Relaxed point defects in KAlSe2 (I4/mcm)

Each is one defect in a periodic cell, named by the atoms that it adds and removes. Nearby atoms may have rearranged, and its site needn't be the most stable one. Unless it was free, the lattice is the bulk crystal's, which may come from another functional.

Se in place of one Al atom (Al11K12Se25, charge +1), relaxed in r2SCAN:
48
Lattice="4.0379 4.0379 9.6389 -4.0379 -4.0379 9.6389 8.0759 -8.0759 0" pbc="T T T"
K 4.007 -4.025 1.611
K 0.019 -0.036 1.611
Se 5.328 -6.791 3.2
Se 2.768 -1.273 3.199
K 3.982 -4.069 4.829
K -0.029 -0.063 4.831
Al 8.08 -4.042 5.009
Se 5.329 -9.373 6.365
Se 2.745 -6.782 6.365
Se 1.269 -2.775 6.42
Se 5.322 -1.284 6.39
Se 2.758 1.283 6.392
Se 6.79 -5.337 6.537
Al 4.041 -8.073 7.877
Al 0.001 -4.039 8.036
K 3.998 -3.956 8.019
K 0.083 -0.045 8.022
Al 4.04 -0.001 8.01
Al 8.077 -4.04 8.114
Se 2.753 -9.364 9.479
Se 5.333 -6.777 9.465
Se 1.287 -5.328 9.64
Se -1.286 -2.749 9.639
Se 2.772 -1.269 9.623
Se 5.308 1.266 9.62
Se 9.364 -5.327 9.679
Se 6.79 -2.75 9.678
Se 4.045 -8.076 11.237
Al 0 -4.038 11.232
K 4.025 -4.004 11.247
K 0.038 -0.011 11.249
Al 4.041 -0.001 11.236
Al 8.076 -4.038 11.261
Se 6.788 -5.326 12.84
Se 1.273 -2.767 12.834
Se 5.317 -1.28 12.839
Se 2.763 1.277 12.838
Se 5.343 -9.382 13.076
Se 2.746 -6.774 13.071
Al 0.001 -4.038 14.436
Al 8.075 -4.039 14.411
Al 4.038 -0.003 14.444
K 4.068 -3.98 14.469
K 0.06 0.027 14.469
Se 2.77 -1.267 16.063
Se 5.326 -6.783 16.175
K 3.958 -3.999 17.66
K 0.038 -0.079 17.66

K in place of one Se atom (Al12K13Se23, charge +3), relaxed in r2SCAN:
48
Lattice="4.0379 4.0379 9.6389 -4.0379 -4.0379 9.6389 8.0759 -8.0759 0" pbc="T T T"
K 3.866 -3.879 1.585
K 0.16 -0.172 1.584
Se 5.423 -6.696 3.119
Se 2.833 -1.203 3.2
Al 4.105 -8.01 4.787
Al 0.05 -3.99 4.818
K 4.01 -3.927 4.817
K 0.113 -0.031 4.818
Se 5.245 -9.412 6.412
Se 2.706 -6.867 6.412
Se 1.331 -2.713 6.405
Se 5.379 -1.223 6.41
Se 2.818 1.342 6.409
Se 6.892 -5.219 6.488
Al 3.106 -9.007 7.329
Al 0.074 -3.965 8.033
K 3.996 -3.744 7.973
K 0.295 -0.043 7.971
Al 4.104 0.066 8.008
Al 8.128 -3.986 8.119
K 4.973 -7.141 9.547
Se 2.609 -9.493 9.632
Se 9.371 -5.336 9.64
Se 1.384 -5.246 9.637
Se -1.203 -2.65 9.636
Se 6.782 -2.739 9.64
Se 2.844 -1.193 9.641
Se 5.358 1.318 9.639
Al 0.074 -3.965 11.241
Al 8.129 -3.985 11.163
K 3.997 -3.763 11.302
K 0.276 -0.042 11.304
Al 4.103 0.065 11.27
Al 3.124 -8.989 11.921
Se 6.895 -5.216 12.799
Se 5.244 -9.415 12.868
Se 2.703 -6.867 12.868
Se 1.332 -2.711 12.864
Se 5.377 -1.227 12.865
Se 2.815 1.341 12.866
Al 4.096 -8.019 14.487
Al 0.053 -3.986 14.456
K 4.01 -3.922 14.459
K 0.119 -0.03 14.458
Se 2.832 -1.204 16.079
Se 5.418 -6.703 16.151
K 3.864 -3.877 17.694
K 0.16 -0.174 17.695

K in place of one Se atom (Al12K13Se23, charge -1), relaxed in r2SCAN:
48
Lattice="4.0379 4.0379 9.6389 -4.0379 -4.0379 9.6389 8.0759 -8.0759 0" pbc="T T T"
K 8.053 -7.927 1.6
K 4.209 -4.059 1.598
Se 5.335 -6.782 3.239
Se 2.728 -1.319 3.215
K 7.971 -8.129 4.799
K 4.006 -4.127 4.79
Al 8.034 -4.083 4.846
Al 3.98 -0.06 4.854
Se 5.262 -9.482 6.236
Se 2.647 -6.83 6.245
Se 1.219 -2.818 6.389
Se 6.791 -5.304 6.544
Se 5.282 -1.313 6.459
Se 2.728 1.24 6.459
K 3.846 -4.023 7.929
K -0.006 -0.18 7.939
Al 4.256 -7.875 8.042
Al -0.041 -4.084 8.017
Al 8.155 -3.951 8.005
Al 4.049 0.011 8.046
Se 2.84 -9.288 9.636
K 6.182 -5.893 9.638
Se 1.273 -5.321 9.636
Se 9.378 -5.3 9.634
Se -1.279 -2.774 9.636
Se 6.821 -2.711 9.634
Se 2.754 -1.273 9.638
Se 5.321 1.287 9.635
Al 4.276 -7.9 11.225
Al 4.049 0.012 11.228
Al -0.042 -4.085 11.255
K 3.849 -4.018 11.34
Al 8.156 -3.95 11.262
K -0.009 -0.182 11.337
Se 6.795 -5.302 12.726
Se 5.284 -1.312 12.812
Se 2.727 1.241 12.815
Se 1.219 -2.82 12.881
Se 5.267 -9.498 13.048
Se 2.663 -6.838 13.015
Al 8.028 -4.078 14.426
Al 3.983 -0.061 14.418
K 7.978 -8.127 14.476
K 3.996 -4.133 14.479
Se 5.338 -6.781 16.031
Se 2.728 -1.316 16.059
K 8.052 -7.921 17.674
K 4.207 -4.059 17.673

K in place of one Se atom (Al12K13Se23, charge -3), relaxed in r2SCAN:
48
Lattice="4.0379 4.0379 9.6389 -4.0379 -4.0379 9.6389 8.0759 -8.0759 0" pbc="T T T"
K 8.094 -7.888 1.619
K 4.273 -4 1.608
Se 5.374 -6.744 3.272
Se 2.661 -1.378 3.288
K 3.977 -4.108 4.805
Al 8.044 -4.069 4.832
K -0.07 -0.074 4.815
Al 3.952 -0.085 4.845
Se 5.291 -9.494 6.186
Se 2.653 -6.807 6.203
Se 1.122 -2.904 6.448
Se 5.272 -1.32 6.47
Se 2.723 1.229 6.48
Se 6.825 -5.264 6.58
K 3.811 -4.105 7.917
K -0.078 -0.225 7.93
Al 8.211 -3.892 7.997
Al -0.186 -4.193 8.126
Al 4.031 -0.018 8.055
Al 4.356 -7.81 8.274
Se 2.802 -9.34 9.634
K 6.295 -5.84 9.644
Se 1.386 -5.355 9.647
Se 9.429 -5.231 9.637
Se 6.88 -2.67 9.637
Se 2.727 -1.301 9.637
Se 5.319 1.27 9.625
Se -1.387 -2.649 9.651
Al 4.34 -7.805 11.005
Al -0.155 -4.161 11.147
Al 4.038 -0.014 11.207
Al 8.213 -3.889 11.276
K -0.074 -0.209 11.345
K 3.825 -4.099 11.362
Se 6.831 -5.259 12.7
Se 1.138 -2.888 12.822
Se 5.282 -1.313 12.792
Se 2.732 1.235 12.78
Se 5.29 -9.49 13.09
Se 2.652 -6.81 13.078
Al 8.046 -4.065 14.449
Al 3.946 -0.093 14.415
K 8 -8.146 14.456
K 3.986 -4.115 14.467
Se 2.644 -1.397 15.942
Se 5.374 -6.745 16.004
K 8.104 -7.9 17.654
K 4.263 -3.994 17.663

K in place of one Se atom (Al12K13Se23, charge +2, atomic moments summing to 0.5 μB), relaxed in r2SCAN:
48
Lattice="4.0379 4.0379 9.6389 -4.0379 -4.0379 9.6389 8.0759 -8.0759 0" pbc="T T T"
K 3.927 -3.904 1.583
K 0.133 -0.113 1.583
Se 5.409 -6.706 3.193
Se 2.832 -1.205 3.197
Al 4.07 -8.044 4.755
Al 0.045 -3.994 4.813
K 4.025 -3.981 4.822
K 0.055 -0.015 4.824
Al 8.095 -4.018 4.881
Se 5.25 -9.42 6.352
Se 2.702 -6.859 6.356
Se 1.329 -2.714 6.401
Se 5.378 -1.22 6.42
Se 2.823 1.339 6.419
Se 6.849 -5.26 6.564
Al 3.101 -9.013 7.301
Al 0.075 -3.965 8.033
K 4.014 -3.756 7.973
K 0.284 -0.025 7.972
Al 4.117 0.076 8.015
Al 8.153 -3.958 8.093
K 4.957 -7.161 9.548
Se 2.678 -9.434 9.632
Se 9.391 -5.306 9.639
Se 1.393 -5.237 9.636
Se 6.811 -2.715 9.639
Se -1.194 -2.643 9.637
Se 2.849 -1.188 9.64
Se 5.376 1.333 9.638
Al 0.075 -3.965 11.242
Al 8.152 -3.959 11.185
K 4.017 -3.773 11.303
K 0.266 -0.023 11.305
Al 4.115 0.075 11.262
Al 3.119 -8.995 11.953
Se 6.855 -5.254 12.726
Se 5.243 -9.431 12.932
Se 2.69 -6.867 12.926
Se 1.331 -2.713 12.869
Se 5.375 -1.223 12.856
Se 2.819 1.338 12.856
Al 0.048 -3.992 14.46
K 4.029 -3.978 14.455
K 0.058 -0.012 14.453
Se 5.404 -6.711 16.071
Se 2.831 -1.205 16.08
K 3.928 -3.902 17.694
K 0.133 -0.113 17.694

K in place of one Se atom (Al12K13Se23, charge -2, atomic moments summing to 0.4 μB), loosely relaxed in r2SCAN:
48
Lattice="4.0379 4.0379 9.6389 -4.0379 -4.0379 9.6389 8.0759 -8.0759 0" pbc="T T T"
K 8.046 -7.891 1.612
K 4.252 -4.055 1.611
Se 2.7 -1.341 3.23
Se 5.362 -6.759 3.275
K 7.99 -8.118 4.813
K 4.015 -4.122 4.809
Al 8.044 -4.072 4.812
Al 3.97 -0.069 4.85
Se 5.293 -9.488 6.222
Se 2.656 -6.808 6.233
Se 1.191 -2.841 6.408
Se 5.27 -1.321 6.46
Se 2.72 1.229 6.462
Se 6.823 -5.275 6.552
K 3.822 -4.126 7.945
K -0.103 -0.208 7.95
Al -0.085 -4.115 8.03
Al 8.196 -3.91 7.989
Al 4.026 -0.016 8.047
Al 4.337 -7.799 8.231
Se 2.813 -9.313 9.635
K 6.279 -5.828 9.641
Se 1.215 -5.352 9.636
Se 9.412 -5.248 9.635
Se -1.329 -2.826 9.636
Se 6.87 -2.682 9.635
Se 2.732 -1.298 9.637
Se 5.299 1.264 9.634
Al 4.33 -7.804 11.041
Al -0.086 -4.117 11.243
Al 4.027 -0.016 11.224
K 3.822 -4.127 11.327
Al 8.197 -3.908 11.281
K -0.106 -0.209 11.319
Se 6.826 -5.272 12.722
Se 5.272 -1.321 12.812
Se 2.721 1.23 12.807
Se 1.19 -2.842 12.86
Se 2.655 -6.808 13.039
Se 5.292 -9.487 13.052
Al 3.97 -0.069 14.419
K 7.991 -8.117 14.458
K 4.015 -4.12 14.464
Al 8.046 -4.071 14.462
Se 5.362 -6.759 15.995
Se 2.702 -1.339 16.045
K 8.046 -7.893 17.66
K 4.252 -4.056 17.661

Al in place of one Se atom (Al13K12Se23, charge +3), relaxed in r2SCAN:
48
Lattice="4.0379 4.0379 9.6389 -4.0379 -4.0379 9.6389 8.0759 -8.0759 0" pbc="T T T"
K 3.846 -3.914 1.612
K 0.186 -0.23 1.602
Se 5.524 -6.67 3.099
Se 2.847 -1.248 3.231
Al 4.215 -7.998 4.765
Al 0.065 -3.992 4.805
K 4.059 -3.935 4.836
K 0.155 -0.052 4.847
Se 5.339 -9.455 6.347
Se 2.784 -6.861 6.405
Se 1.348 -2.737 6.423
Se 5.383 -1.234 6.409
Se 2.798 1.307 6.419
Se 6.96 -5.15 6.47
Al 3.267 -8.984 7.309
Al 0.067 -4.005 7.984
K 4.147 -3.781 8
K 0.065 0.017 8.026
Al 4.054 0.006 8.017
Al 8.198 -3.953 8.121
Se 2.622 -9.201 9.638
Al 3.673 -6.724 9.62
Se 1.346 -5.337 9.635
Se 9.459 -5.289 9.639
Se -1.195 -2.778 9.635
Se 6.887 -2.661 9.636
Se 2.771 -1.241 9.637
Se 5.333 1.251 9.636
Al 8.191 -3.956 11.153
K 0.062 0.016 11.247
Al 0.066 -4.006 11.287
K 4.142 -3.79 11.271
Al 4.053 0.005 11.255
Al 3.268 -8.976 11.964
Se 6.953 -5.155 12.807
Se 1.347 -2.737 12.844
Se 5.337 -9.458 12.926
Se 2.776 -6.858 12.872
Se 5.381 -1.236 12.862
Se 2.799 1.306 12.853
K 4.056 -3.932 14.437
K 0.159 -0.054 14.425
Al 4.212 -7.997 14.505
Al 0.066 -3.99 14.467
Se 2.848 -1.249 16.044
Se 5.531 -6.677 16.165
K 3.848 -3.917 17.661
K 0.186 -0.232 17.671

Al in place of one Se atom (Al13K12Se23, charge -1, atomic moments summing to 0.7 μB), relaxed in r2SCAN:
48
Lattice="4.0379 4.0379 9.6389 -4.0379 -4.0379 9.6389 8.0759 -8.0759 0" pbc="T T T"
K 8.054 -7.956 1.595
K 4.166 -4.056 1.595
Se 5.292 -6.826 3.162
Se 2.759 -1.276 3.214
K 8.016 -8.086 4.811
K 4.031 -4.099 4.808
Al 4.027 -0.01 4.831
Al 8.043 -4.069 4.874
Se 5.292 -9.413 6.292
Se 2.706 -6.815 6.295
Se 1.259 -2.778 6.41
Se 5.317 -1.272 6.438
Se 2.768 1.283 6.438
Se 6.769 -5.339 6.475
Al 4.187 -7.928 7.937
Al -0.011 -4.045 8.031
K 3.986 -3.997 7.992
K 0.035 -0.05 7.992
Al 4.068 0.03 8.035
Al 8.046 -4.065 8.061
Se 2.9 -9.212 9.635
Al 5.497 -6.614 9.629
Se 1.282 -5.307 9.635
Se 9.382 -5.313 9.636
Se -1.274 -2.753 9.634
Se 6.806 -2.723 9.637
Se 2.787 -1.245 9.636
Se 5.341 1.304 9.633
Al 8.046 -4.066 11.211
Al -0.011 -4.045 11.238
Al 4.068 0.03 11.234
Al 4.191 -7.926 11.33
K 3.989 -3.999 11.279
K 0.032 -0.048 11.279
Se 6.771 -5.338 12.803
Se 5.318 -1.272 12.831
Se 2.768 1.283 12.831
Se 1.259 -2.778 12.857
Se 5.291 -9.412 12.978
Se 2.707 -6.816 12.973
Al 8.046 -4.067 14.396
Al 4.027 -0.01 14.438
K 8.017 -8.088 14.46
K 4.029 -4.098 14.461
Se 5.29 -6.827 16.107
Se 2.76 -1.276 16.058
K 8.052 -7.957 17.674
K 4.166 -4.057 17.674

Al in place of one Se atom (Al13K12Se23, charge -3), loosely relaxed in r2SCAN:
48
Lattice="4.0379 4.0379 9.6389 -4.0379 -4.0379 9.6389 8.0759 -8.0759 0" pbc="T T T"
K 8.072 -7.922 1.595
K 4.192 -4.04 1.593
Se 2.747 -1.289 3.228
Se 5.367 -6.75 3.263
K 8.027 -7.968 4.819
K 4.146 -4.092 4.815
Al 4.028 -0.007 4.826
Se 5.33 -9.414 6.292
Se 2.704 -6.779 6.288
Se 6.849 -5.262 6.372
Se 1.225 -2.81 6.428
Se 5.305 -1.279 6.428
Se 2.761 1.275 6.429
Al 4.229 -7.882 8.017
Al -0.068 -4.099 8.035
K 3.893 -4.053 7.96
K -0.022 -0.146 7.963
Al 4.049 0.013 8.025
Al 7.206 -4.911 8.715
Al 5.557 -6.552 9.567
Se 1.242 -5.34 9.627
Se -1.313 -2.792 9.628
Se 2.774 -1.258 9.636
Se 5.329 1.279 9.618
Se 2.902 -9.216 9.661
Se 9.454 -5.258 9.716
Se 6.862 -2.66 9.711
K 8.065 -8.035 11.239
Al 4.267 -7.846 11.215
Al -0.038 -4.07 11.223
K 4.076 -4.041 11.241
Al 4.058 0.023 11.23
Al 8.183 -3.932 11.263
Se 6.858 -5.249 12.756
Se 1.244 -2.794 12.829
Se 5.317 -1.255 12.84
Se 2.786 1.288 12.839
Se 5.328 -9.369 12.924
Se 2.75 -6.785 12.927
K 8.031 -8.027 14.402
K 4.088 -4.084 14.404
Al 8.056 -4.06 14.445
Al 4.011 -0.024 14.446
Al 4.155 -7.962 14.517
Se 5.501 -6.616 15.838
Se 2.725 -1.309 16.038
K 7.829 -7.87 17.622
K 4.247 -4.284 17.622

Al in place of one Se atom (Al13K12Se23, charge +4, atomic moments summing to 0.4 μB), relaxed in r2SCAN:
48
Lattice="4.0379 4.0379 9.6389 -4.0379 -4.0379 9.6389 8.0759 -8.0759 0" pbc="T T T"
K 3.803 -3.936 1.625
K 0.207 -0.272 1.605
Se 5.526 -6.659 3.11
Se 2.852 -1.246 3.248
Al 4.272 -7.975 4.813
Al 0.076 -3.987 4.784
K 4.083 -3.905 4.822
K 0.175 -0.046 4.849
Se 5.371 -9.468 6.367
Se 6.974 -5.112 6.415
Se 1.366 -2.728 6.403
Se 5.392 -1.244 6.405
Se 2.807 1.309 6.426
Se 2.827 -6.849 6.545
Al 3.26 -9.064 7.254
Al 0.038 -3.958 7.916
K 4.16 -3.771 7.992
K 0.122 0.024 8.023
Al 4.057 -0.007 8.018
Al 8.188 -3.962 8.117
Se 2.641 -9.147 9.633
Al 3.195 -6.771 9.576
Se 1.292 -5.311 9.632
Se 9.459 -5.276 9.643
Se -1.173 -2.789 9.636
Se 6.88 -2.68 9.639
Se 2.781 -1.263 9.638
Se 5.338 1.235 9.637
Al 8.186 -3.959 11.165
K 4.153 -3.793 11.278
K 0.115 0.021 11.251
Al 4.058 -0.01 11.255
Al 0.037 -3.959 11.355
Al 3.264 -9.04 12.008
Se 2.823 -6.845 12.749
Se 2.807 1.309 12.845
Se 5.365 -9.469 12.909
Se 6.971 -5.109 12.872
Se 1.366 -2.729 12.864
Se 5.392 -1.247 12.869
K 0.177 -0.049 14.424
Al 4.259 -7.977 14.461
Al 0.077 -3.986 14.487
K 4.078 -3.905 14.451
Se 2.854 -1.246 16.026
Se 5.529 -6.672 16.162
K 3.798 -3.941 17.65
K 0.207 -0.278 17.669

Al in place of one Se atom (Al13K12Se23, charge -2, atomic moments summing to 0.3 μB), loosely relaxed in r2SCAN:
48
Lattice="4.0379 4.0379 9.6389 -4.0379 -4.0379 9.6389 8.0759 -8.0759 0" pbc="T T T"
K 8.079 -7.885 1.589
K 4.236 -4.032 1.59
Se 5.311 -6.805 3.183
Se 2.768 -1.264 3.203
K 8.031 -8.078 4.776
K 4.035 -4.08 4.773
Al 8.047 -4.067 4.832
Al 4.034 -0.001 4.826
Se 6.667 -5.44 6.233
Se 5.307 -9.422 6.312
Se 2.698 -6.803 6.315
Se 1.245 -2.791 6.409
Se 5.307 -1.283 6.428
Se 2.759 1.274 6.432
Al 4.252 -7.866 7.987
Al -0.031 -4.064 8.026
K 3.946 -3.998 7.963
K 0.04 -0.085 7.966
Al 4.067 0.027 8.029
Al 7.529 -4.578 8.348
Al 5.697 -6.416 9.464
Se 1.281 -5.301 9.629
Se -1.266 -2.748 9.629
Se 2.791 -1.244 9.638
Se 5.344 1.296 9.626
Se 2.954 -9.162 9.65
Se 9.448 -5.301 9.723
Se 6.818 -2.655 9.723
Al 4.335 -7.785 11.187
Al 0.006 -4.027 11.235
Al 8.072 -4.038 11.238
Al 4.075 0.035 11.238
K 4.066 -3.983 11.276
K 0.055 0.03 11.277
Se 5.316 -1.268 12.844
Se 2.775 1.282 12.842
Se 5.35 -9.346 12.89
Se 2.776 -6.761 12.887
Se 6.802 -5.306 12.853
Se 1.271 -2.766 12.859
Al 8.076 -4.036 14.442
Al 4.009 -0.028 14.445
K 7.916 -8.031 14.493
K 4.081 -4.199 14.495
Se 2.74 -1.291 16.061
Se 5.098 -7.017 16.256
K 7.919 -7.903 17.676
K 4.216 -4.191 17.675

Al in place of one K atom (Al13K11Se24, charge +2), relaxed in r2SCAN:
48
Lattice="4.0379 4.0379 9.6389 -4.0379 -4.0379 9.6389 8.0759 -8.0759 0" pbc="T T T"
K 3.978 -4.146 1.592
Se 2.286 -0.686 2.78
Se 5.169 -6.834 3.312
K 7.801 -8.145 4.637
K 3.874 -4.297 4.883
Al 7.908 -3.974 4.964
Se 5.048 -1.355 6.167
Se 1.244 -2.834 6.352
Se 2.658 1.334 6.384
Se 5.366 -9.464 6.46
Se 6.713 -5.351 6.451
Se 2.686 -7.061 6.664
K 8.152 -7.987 7.92
Al 0.067 -4.214 7.871
Al 3.941 -0.074 7.925
K 4.014 -4.026 8.035
Al 4.184 -8.257 8.117
Al 8.022 -4.109 8.095
Se -1.067 -2.541 9.52
Se 5.301 1.117 9.525
Se 5.302 -6.782 9.644
Se 1.237 -5.4 9.606
Se 2.704 -1.322 9.58
Se 9.318 -5.338 9.68
Se 6.76 -2.8 9.67
Se 3.341 -9.811 10.063
Al 0.159 -3.923 11.105
Al 5.355 -10.786 11.237
K 4.069 -4.004 11.235
Al 4.003 -0.043 11.18
K 0.137 0.127 11.238
Al 8.038 -4.088 11.297
Al 4.161 -7.903 11.372
Se 1.292 -2.781 12.825
Se 5.288 -1.324 12.806
Se 2.749 1.236 12.796
Se 2.682 -6.832 12.873
Se 6.751 -5.379 12.9
Se 5.539 -9.139 12.954
K 4.047 -4.063 14.435
Al -0.186 -3.89 14.358
Al 3.977 -0.061 14.38
Al 8.002 -4.144 14.553
K 0.096 0.069 14.559
Se 2.726 -1.368 16.023
Se 5.25 -6.84 16.125
K 3.778 -4.212 17.581
K -0.057 -0.273 17.852

Al in place of one K atom (Al13K11Se24, charge +1, atomic moments summing to 0.4 μB), relaxed in r2SCAN:
48
Lattice="4.0379 4.0379 9.6389 -4.0379 -4.0379 9.6389 8.0759 -8.0759 0" pbc="T T T"
K 3.996 -4.09 1.598
Se 2.553 -0.996 3.035
Se 5.219 -6.801 3.243
K 7.859 -8.183 4.609
K 3.918 -4.141 4.831
Al 7.963 -4.037 4.881
Se 5.202 -1.334 6.301
Se 5.32 -9.41 6.433
Se 6.732 -5.358 6.411
Se 1.21 -2.812 6.402
Se 2.716 1.282 6.407
Se 2.708 -6.909 6.53
K 0.04 0.036 7.927
Al 0.003 -4.154 7.957
K 4.012 -4.027 8.022
Al 4.009 -0.05 7.983
Al 4.098 -8.154 8.059
Al 8.025 -4.11 8.053
Se 5.321 -6.763 9.612
Se 9.296 -5.362 9.65
Se 1.261 -5.348 9.626
Se 6.778 -2.783 9.634
Se -1.186 -2.645 9.641
Se 2.737 -1.302 9.607
Se 5.328 1.17 9.59
Se 3.038 -9.554 9.802
Al 0.128 -3.99 11.225
K 4.083 -3.999 11.237
Al -3.04 -3.045 11.242
Al 4.018 -0.021 11.218
K 0.088 0.082 11.237
Al 4.087 -7.948 11.252
Al 8.058 -4.067 11.258
Se 5.433 -9.264 12.834
Se 5.297 -1.306 12.842
Se 2.722 1.218 12.824
Se 2.729 -6.814 12.852
Se 6.774 -5.343 12.873
Se 1.323 -2.758 12.858
Al -0.076 -3.976 14.412
Al 3.971 -0.056 14.422
K 4.049 -4.065 14.453
Al 8.031 -4.074 14.494
K 0.042 0.036 14.548
Se 5.271 -6.872 16.072
Se 2.719 -1.345 16.066
K 3.946 -4.166 17.642
K -0.099 -0.217 17.874

Se in place of one Al atom (Al31K32Se65, charge +2, atomic moments summing to 0.7 μB), relaxed in r2SCAN:
128
Lattice="0 16.1518 0 -16.1518 0 0 -8.0759 8.0759 12.8518" pbc="T T T"
Se -13.41 1.296 0.013
Se -5.295 1.296 0.029
Se -9.34 2.753 0.015
Se -6.812 5.323 0.011
Se -10.855 6.785 0.029
Se -2.744 6.78 0.012
Se -13.406 9.335 0.029
Se -5.3 9.337 0.016
Se -9.36 10.83 0.032
Se -1.285 10.85 0.015
Se -14.867 13.379 0.012
Se -6.793 13.397 0.029
Se -10.852 14.891 0.016
Se -2.743 14.896 0.029
Se -16.135 4.048 1.624
K -12.039 4.029 1.626
Al -8.076 4.039 1.62
K -4.116 4.049 1.627
K -16.161 8.149 1.625
Al -12.129 8.063 1.636
K -8.067 8.082 1.624
Al -4.028 8.065 1.618
Al -16.151 12.114 1.62
K -12.108 12.122 1.624
Al -8.076 12.115 1.628
K -4.048 12.111 1.624
K -16.141 16.074 1.629
K -8.078 16.142 1.623
Al -12.125 16.161 1.618
Al -4.025 16.165 1.636
Se -6.813 2.754 3.23
Se -9.34 5.323 3.23
Se -13.414 6.775 3.237
Se -5.301 6.787 3.225
Se -10.852 9.337 3.231
Se -2.748 9.34 3.22
Se -14.868 10.85 3.23
Se -6.797 10.836 3.228
Se -17.437 13.376 3.23
Se -9.356 13.393 3.227
Se -13.404 14.887 3.224
Se -5.3 14.89 3.232
Se -10.85 17.441 3.22
Se -2.743 17.449 3.237
Se -14.866 2.747 3.399
Se -17.435 5.317 3.389
Al -8.077 4.038 4.841
Al -12.119 8.071 4.84
K -8.068 8.084 4.825
Al -4.029 8.069 4.819
Al -16.153 12.112 4.84
K -12.108 12.122 4.824
Al -8.078 12.114 4.818
K -4.042 12.104 4.825
K -8.088 16.149 4.824
Al -12.122 16.16 4.817
Al -4.035 16.157 4.839
K -4.118 3.987 4.871
K -12.031 4.08 4.87
K -16.109 8.157 4.869
K -16.206 16.071 4.87
Al -16.152 4.034 5.032
Se -6.804 5.319 6.442
Se -18.887 6.777 6.398
Se -5.295 9.334 6.434
Se -17.431 10.84 6.445
Se -9.364 10.827 6.416
Se -14.872 13.385 6.441
Se -6.792 13.4 6.414
Se -10.858 14.894 6.434
Se -13.414 17.453 6.396
Se -9.349 18.911 6.446
Se -14.861 5.329 6.531
Se -10.835 6.814 6.458
Se -13.376 9.354 6.458
Se -18.93 14.869 6.457
Se -5.322 17.414 6.456
Se -17.448 18.895 6.535
Al -20.178 8.064 8.037
K -8.076 8.064 8.026
K -20.181 12.118 8.026
Al -16.151 12.113 8.044
K -12.128 12.112 8.025
Al -8.078 12.114 7.974
Al -12.128 16.163 8.037
K -8.072 16.162 8.025
Al -8.076 20.192 8.045
K -16.161 8.084 8.075
Al -12.101 8.088 8.068
Al -20.206 16.137 8.062
K -16.137 16.137 8.073
K -20.205 20.206 8.074
Al -16.154 20.189 8.134
K -12.105 20.178 8.075
Se -21.455 6.797 9.644
Se -18.908 9.341 9.64
Se -6.786 10.823 9.578
Se -9.371 13.407 9.576
Se -13.395 14.886 9.644
Se -10.851 17.433 9.64
Se -13.367 6.821 9.678
Se -10.811 9.379 9.698
Se -14.879 10.837 9.652
Se -17.423 13.39 9.651
Se -21.49 14.852 9.704
Se -18.937 17.406 9.665
Se -14.868 18.907 9.698
Se -6.8 18.92 9.653
Se -17.436 21.474 9.698
Se -9.354 21.464 9.653
Al -8.073 12.121 11.079
K -8.026 7.999 11.231
K -20.104 12.061 11.229
K -12.194 12.163 11.229
K -8.131 16.239 11.228
Al -20.192 8.081 11.257
K -16.148 8.077 11.276
Al -12.1 8.09 11.282
Al -16.152 12.113 11.26
Al -20.201 16.142 11.282
Al -12.111 16.15 11.256
K -16.159 16.156 11.275
K -20.187 20.184 11.276
Al -16.153 20.19 11.297
K -12.113 20.193 11.276
Al -8.078 20.191 11.26
Se -9.352 10.841 12.735
Se -22.932 13.414 12.703
